Relaxed crystal structures

MgMo3S4 (P1), relaxed in r2SCAN:
{"group": "P1", "cell": {"a": 6.605, "b": 6.716, "c": 6.617, "alpha": 91.7, "beta": 95.46, "gamma": 98.12}, "sites": [["Mg", "1a", 0.139, 0.948, 0.913], ["Mg", "1a", 0.9676, 0.0467, 0.4053], ["Mo", "1a", 0.2176, 0.4508, 0.4705], ["Mo", "1a", 0.3996, 0.5876, 0.1536], ["Mo", "1a", 0.5222, 0.2784, 0.3362], ["Mo", "1a", 0.753, 0.6314, 0.3709], ["Mo", "1a", 0.5764, 0.4944, 0.6898], ["Mo", "1a", 0.4505, 0.8047, 0.5039], ["S", "1a", 0.3455, 0.16, 0.6468], ["S", "1a", 0.1212, 0.7543, 0.2814], ["S", "1a", 0.6927, 0.4272, 0.0566], ["S", "1a", 0.616, 0.9243, 0.1985], ["S", "1a", 0.8504, 0.3395, 0.5572], ["S", "1a", 0.2753, 0.6509, 0.7872], ["S", "1a", 0.1797, 0.2537, 0.1398], ["S", "1a", 0.7954, 0.8334, 0.6995]]}

WMo2Se4S2 (Amm2), relaxed in r2SCAN:
{"group": "Amm2", "cell": {"a": 7.507, "b": 3.269, "c": 16.997}, "sites": [["W", "2a", 0, 0, 0], ["Mo", "2a", 0, 0, 0.3379], ["Mo", "2a", 0, 0, 0.6686], ["Se", "4c", 0.2222, 0, 0.1117], ["S", "4c", 0.2046, 0, 0.4471], ["Se", "4c", 0.2218, 0, 0.7811]]}

CdMo3S4 (P1), relaxed in r2SCAN:
{"group": "P1", "cell": {"a": 6.769, "b": 6.737, "c": 6.696, "alpha": 93.94, "beta": 96.67, "gamma": 94.4}, "sites": [["Cd", "1a", 0.139, 0.948, 0.913], ["Cd", "1a", 0.9619, 0.0284, 0.3785], ["Mo", "1a", 0.2527, 0.4095, 0.5584], ["Mo", "1a", 0.4185, 0.5443, 0.2446], ["Mo", "1a", 0.557, 0.2389, 0.4219], ["Mo", "1a", 0.7695, 0.5889, 0.4672], ["Mo", "1a", 0.6069, 0.4528, 0.7787], ["Mo", "1a", 0.4664, 0.7597, 0.5975], ["S", "1a", 0.4032, 0.1306, 0.7233], ["S", "1a", 0.1397, 0.7027, 0.3843], ["S", "1a", 0.718, 0.3833, 0.1488], ["S", "1a", 0.607, 0.8712, 0.2939], ["S", "1a", 0.8896, 0.2986, 0.6457], ["S", "1a", 0.303, 0.6105, 0.8778], ["S", "1a", 0.235, 0.2146, 0.2131], ["S", "1a", 0.793, 0.781, 0.7977]]}

MgMo3SeS3 (P1), relaxed in r2SCAN:
{"group": "P1", "cell": {"a": 6.632, "b": 6.808, "c": 6.669, "alpha": 91.13, "beta": 96.64, "gamma": 97.68}, "sites": [["Mg", "1a", 0.145, 0.94, 0.908], ["Mg", "1a", 0.9089, 0.0352, 0.3938], ["Mo", "1a", 0.1584, 0.4424, 0.4515], ["Mo", "1a", 0.3373, 0.5811, 0.1379], ["Mo", "1a", 0.4618, 0.2734, 0.3184], ["Mo", "1a", 0.6918, 0.6214, 0.3544], ["Mo", "1a", 0.5191, 0.4814, 0.6702], ["Mo", "1a", 0.3898, 0.7911, 0.4862], ["S", "1a", 0.2914, 0.1503, 0.6229], ["S", "1a", 0.0593, 0.7432, 0.2658], ["S", "1a", 0.6268, 0.4215, 0.0422], ["S", "1a", 0.5482, 0.9165, 0.1857], ["S", "1a", 0.7927, 0.3309, 0.5374], ["S", "1a", 0.2222, 0.6337, 0.7667], ["Se", "1a", 0.0952, 0.2482, 0.1047], ["Se", "1a", 0.7489, 0.8284, 0.7001]]}

MgMo3SeS3 (P-1), relaxed in r2SCAN:
{"group": "P-1", "cell": {"a": 6.68, "b": 6.742, "c": 6.766, "alpha": 96.11, "beta": 96.24, "gamma": 93.42}, "sites": [["Mg", "1a", 0, 0, 0], ["Mg", "1e", 0.5, 0.5, 0], ["Mo", "2i", 0.0443, 0.4133, 0.2392], ["Mo", "2i", 0.0856, 0.7629, 0.4624], ["Mo", "2i", 0.2637, 0.4488, 0.583], ["Se", "2i", 0.3022, 0.7982, 0.8107], ["S", "2i", 0.1361, 0.3001, 0.8713], ["S", "2i", 0.2065, 0.1216, 0.3697], ["S", "2i", 0.368, 0.627, 0.3068]]}
